Relaxed crystal structures

TlMgCl3 (P63/mmc), relaxed in r2SCAN+rVV10:
{"group": "P6_3/mmc", "cell": {"a": 6.972, "c": 17.417}, "sites": [["Tl", "2b", 0, 0, 0.25], ["Tl", "4f", "1/3", "2/3", 0.0859], ["Mg", "2a", 0, 0, 0], ["Mg", "4f", "1/3", "2/3", 0.8387], ["Cl", "6h", 0.5043, 0.0086, 0.25], ["Cl", "12k", 0.8339, 0.6678, 0.0819]]}

K2TlCl3 (Cmmm), relaxed in r2SCAN+rVV10:
{"group": "Cmmm", "cell": {"a": 15.924, "b": 5.317, "c": 3.753}, "sites": [["Tl", "2a", 0, 0, 0], ["K", "4g", 0.3346, 0, 0], ["Cl", "2c", 0.5, 0, 0.5], ["Cl", "4h", 0.1694, 0, 0.5]]}

K2TlCl3 (C2/m), relaxed in r2SCAN+rVV10:
{"group": "C2/m", "cell": {"a": 27.553, "b": 5.305, "c": 11.293, "beta": 105.82}, "sites": [["Tl", "2a", 0, 0, 0], ["Tl", "4i", 0.5995, 0, 0.0656], ["Tl", "4i", 0.1978, 0, 0.133], ["K", "4i", 0.798, 0, 0.1993], ["K", "4i", 0.3994, 0, 0.2685], ["K", "4i", 0.9997, 0, 0.3354], ["K", "4i", 0.5999, 0, 0.4013], ["K", "4i", 0.2, 0, 0.4665], ["Cl", "4i", 0.3, 0, 0.0369], ["Cl", "4i", 0.9, 0, 0.1068], ["Cl", "4i", 0.4997, 0, 0.1727], ["Cl", "4i", 0.0994, 0, 0.2396], ["Cl", "4i", 0.7003, 0, 0.3049], ["Cl", "2d", 0, 0.5, 0.5], ["Cl", "4i", 0.1004, 0, 0.5669], ["Cl", "4i", 0.6998, 0, 0.6321]]}

Tl2ZrCl6 (P21/c), relaxed in r2SCAN+rVV10:
{"group": "P2_1/n", "cell": {"a": 7.024, "b": 7.002, "c": 10.015, "beta": 90.2}, "sites": [["Zr", "2a", 0, 0, 0], ["Tl", "4e", 0.5039, 0.021, 0.2483], ["Cl", "4e", 0.0358, -0.0003, 0.2454], ["Cl", "4e", 0.2721, 0.2212, 0.9814], ["Cl", "4e", 0.7802, 0.2736, 0.0164]]}

Rb4K6Tl5Cl15 (C2/m), relaxed in r2SCAN+rVV10:
{"group": "C2/m", "cell": {"a": 27.936, "b": 5.365, "c": 11.411, "beta": 105.99}, "sites": [["Tl", "2a", 0, 0, 0], ["Tl", "4i", 0.5986, 0, 0.0613], ["Tl", "4i", 0.1959, 0, 0.1357], ["Rb", "4i", 0.7979, 0, 0.1964], ["K", "4i", 0.3997, 0, 0.269], ["K", "4i", 0.9997, 0, 0.3343], ["Rb", "4i", 0.5997, 0, 0.3994], ["K", "4i", 0.2001, 0, 0.468], ["Cl", "4i", 0.3031, 0, 0.0348], ["Cl", "4i", 0.9018, 0, 0.1048], ["Cl", "4i", 0.4979, 0, 0.1699], ["Cl", "4i", 0.0996, 0, 0.2346], ["Cl", "4i", 0.7002, 0, 0.3048], ["Cl", "2d", 0, 0.5, 0.5], ["Cl", "4i", 0.099, 0, 0.5688], ["Cl", "4i", 0.7014, 0, 0.631]]}

Rb4K6Tl5Cl15 (C2/m), relaxed in r2SCAN:
{"group": "C2/m", "cell": {"a": 28.264, "b": 5.425, "c": 11.538, "beta": 106.02}, "sites": [["Tl", "2a", 0, 0, 0], ["Tl", "4i", 0.5985, 0, 0.0605], ["Tl", "4i", 0.1957, 0, 0.1364], ["Rb", "4i", 0.7979, 0, 0.1961], ["K", "4i", 0.3999, 0, 0.2689], ["K", "4i", 0.9995, 0, 0.3342], ["Rb", "4i", 0.5997, 0, 0.3992], ["K", "4i", 0.2004, 0, 0.4682], ["Cl", "4i", 0.3034, 0, 0.0345], ["Cl", "4i", 0.9019, 0, 0.1043], ["Cl", "4i", 0.4978, 0, 0.1696], ["Cl", "4i", 0.0997, 0, 0.2343], ["Cl", "4i", 0.7002, 0, 0.3047], ["Cl", "2d", 0, 0.5, 0.5], ["Cl", "4i", 0.0989, 0, 0.5688], ["Cl", "4i", 0.7014, 0, 0.6311]]}

Rb4K6Tl5Cl15 (Immm), relaxed in r2SCAN+rVV10:
{"group": "Immm", "cell": {"a": 4.494, "b": 31.75, "c": 13.542}, "sites": [["Tl", "2a", 0, 0, 0], ["Tl", "4g", 0, 0.1987, 0], ["Tl", "4g", 0, 0.4011, 0], ["K", "4i", 0, 0, 0.3348], ["Rb", "8l", 0, 0.1997, 0.333], ["K", "8l", 0, 0.4017, 0.3357], ["Cl", "2d", 0.5, 0, 0.5], ["Cl", "4g", 0, 0.0994, 0], ["Cl", "4g", 0, 0.3005, 0], ["Cl", "4j", 0.5, 0, 0.8287], ["Cl", "8l", 0, 0.0974, 0.3279], ["Cl", "8l", 0, 0.3032, 0.3355]]}

Rb4K6Tl5Cl15 (P4/mmm), relaxed in r2SCAN+rVV10:
{"group": "P4/mmm", "cell": {"a": 3.791, "c": 57.071}, "sites": [["Tl", "1a", 0, 0, 0], ["K", "2g", 0, 0, 0.0659], ["K", "2g", 0, 0, 0.131], ["Tl", "2g", 0, 0, 0.1968], ["Rb", "2g", 0, 0, 0.2648], ["K", "2g", 0, 0, 0.3318], ["Tl", "2g", 0, 0, 0.3976], ["Rb", "2g", 0, 0, 0.4655], ["Cl", "2h", 0.5, 0.5, 0.0339], ["Cl", "2h", 0.5, 0.5, 0.0984], ["Cl", "2h", 0.5, 0.5, 0.163], ["Cl", "2h", 0.5, 0.5, 0.2306], ["Cl", "2h", 0.5, 0.5, 0.2995], ["Cl", "2h", 0.5, 0.5, 0.3638], ["Cl", "2h", 0.5, 0.5, 0.4313], ["Cl", "1d", 0.5, 0.5, 0.5]]}
